Relaxed surfaces of Ag2CdGeSe4 (I-4)

Miller indices refer to the conventional cell with roughly a = 6.1 Å, c = 11.1 Å. A slab's termination, or an adsorbate's site, needn't be the most stable one. Unless it was free, the lattice is the bulk crystal's, which may come from another functional.

A (101) slab (6 Ag, 3 Cd, 3 Ge and 12 Se atoms), relaxed in r2SCAN+rVV10 with the first 10 atoms held:
24
Lattice="6.0307 0 0 -3.0154 6.4709 0 0 0 29.6014" pbc="T T F"
Se 1.375 5.601 11.73
Ag 3.015 3.661 12.536
Se 1.398 1.71 13.363
Ag 0 6.194 13.87
Se -1.375 4.093 14.592
Ge 0 2.256 15.204
Se 4.633 0.429 15.795
Cd 3.015 4.788 16.538
Se 1.375 2.79 17.066
Ag 3.015 0.85 17.872
Se 0.927 4.483 7.731
Ag 2.899 5.89 8.245
Ag 2.711 3.085 8.904
Se 1.782 0.603 9.283
Ge 0.024 5.096 9.841
Se -1.364 3.264 10.487
Cd 0.02 1.109 11.245
Se -1.575 5.331 18.647
Ag 0.277 3.59 19.408
Se 4.851 1.405 19.682
Ge 3.121 6.013 20.54
Cd 2.768 1.979 21.113
Se 1.7 4.333 21.382
Se 1.435 0.152 22.312

A (101) slab (12 Ag, 6 Cd, 6 Ge and 24 Se atoms), relaxed in r2SCAN+rVV10 with the first 22 atoms held:
48
Lattice="6.0307 0 0 0 12.9418 0 0 0 30.4078" pbc="T T F"
Se 1.375 5.601 11.73
Se 4.39 12.072 11.73
Ag 3.015 3.661 12.536
Ag 0 10.132 12.536
Se 1.398 1.71 13.363
Se 4.413 8.181 13.363
Ag 0 6.194 13.87
Ag 3.015 12.664 13.87
Se 4.656 4.093 14.592
Se 1.641 10.564 14.592
Ge 0 2.256 15.204
Ge 3.015 8.726 15.204
Se 4.633 0.429 15.795
Se 1.618 6.9 15.795
Cd 3.015 4.788 16.538
Cd 0 11.259 16.538
Se 1.375 2.79 17.066
Se 4.39 9.261 17.066
Ag 3.015 0.85 17.872
Ag 0 7.321 17.872
Se 4.413 5.37 18.699
Se 1.398 11.841 18.699
Se 1.071 4.412 7.819
Se 4.054 10.749 7.864
Ag 0.007 12.125 8.372
Ag 2.874 3.306 9.065
Se 4.619 6.785 9.103
Ag 5.676 9.151 9.134
Se 1.902 0.541 9.227
Ge 0.067 5.056 9.761
Ge 3.031 11.467 9.849
Se 1.679 9.643 10.59
Se 4.777 3.223 10.655
Cd 0.092 1.024 11.081
Cd 3.119 7.448 11.091
Ag 0.245 3.596 19.257
Ag 3.304 10.153 19.319
Se 1.88 7.885 19.695
Se 4.745 1.417 19.777
Ge 6.021 12.467 20.501
Ge 3.043 5.959 20.55
Cd 2.607 2.059 21.055
Cd 5.852 7.837 21.108
Se 4.999 10.476 21.326
Se 1.507 4.364 21.38
Ag 2.874 11.574 21.906
Se 1.157 0.328 22.417
Se 4.194 6.586 22.479

A (001) slab (6 Ag, 3 Cd, 3 Ge and 12 Se atoms), relaxed in r2SCAN+rVV10 with the first 14 atoms held:
24
Lattice="6.0307 0 0 0 6.0307 0 0 0 31.5762" pbc="T T F"
Se 1.618 1.641 11.403
Se 4.413 4.39 11.403
Cd 3.015 0 12.925
Ag 0 3.015 12.925
Se 4.656 1.398 14.447
Se 1.375 4.633 14.447
Ge 0 0 15.788
Ag 3.015 3.015 15.788
Se 1.398 1.375 17.129
Se 4.633 4.656 17.129
Ag 3.015 0 18.651
Cd 0 3.015 18.651
Se 4.39 1.618 20.173
Se 1.641 4.413 20.173
Se 4.15 1.437 8.581
Cd 0 3.015 8.626
Se 1.88 4.594 8.581
Ag 0 0 9.992
Ge 3.015 3.015 10.062
Ge 3.015 3.015 21.561
Ag 0 0 21.737
Se 1.902 1.462 22.933
Se 4.129 4.569 22.933
Ag 0 3.015 23.049

A (103) slab (8 Ag, 4 Cd, 4 Ge and 16 Se atoms), relaxed in r2SCAN+rVV10 with the first 12 atoms held:
32
Lattice="6.0307 0 0 -3.0154 10.7057 0 0 0 26.88" pbc="T T F"
Ag 3.015 0.514 11.232
Se 1.375 2.598 11.499
Cd 3.015 4.593 12.038
Se 1.618 6.793 12.446
Ge 3.015 8.672 12.844
Se 1.641 10.57 13.23
Ag 0 2.045 13.65
Se 4.413 4.02 14.201
Ag 0 6.124 14.457
Se -1.641 8.208 14.725
Cd 0 10.203 15.263
Se 1.618 1.697 15.672
Se 0.997 3.46 7.554
Se 1.356 7.619 7.767
Ag 2.887 2.072 8.268
Ag 2.528 5.419 8.551
Cd 2.761 9.036 9.215
Se 4.811 0.941 9.3
Ge -0.042 3.008 9.593
Se -1.358 4.976 10.034
Ag 0.459 7.017 10.08
Se -1.472 8.961 11.057
Ge 3.038 3.533 16.073
Se 1.802 5.578 16.369
Ag 3.388 7.615 17.085
Se 1.393 9.475 17.402
Ag -0.161 1.126 17.658
Cd -0.304 5.243 17.778
Se 4.231 3.157 18.08
Ge -0.549 9.29 18.682
Se -1.299 7.172 19.279
Se 1.469 0.328 19.61
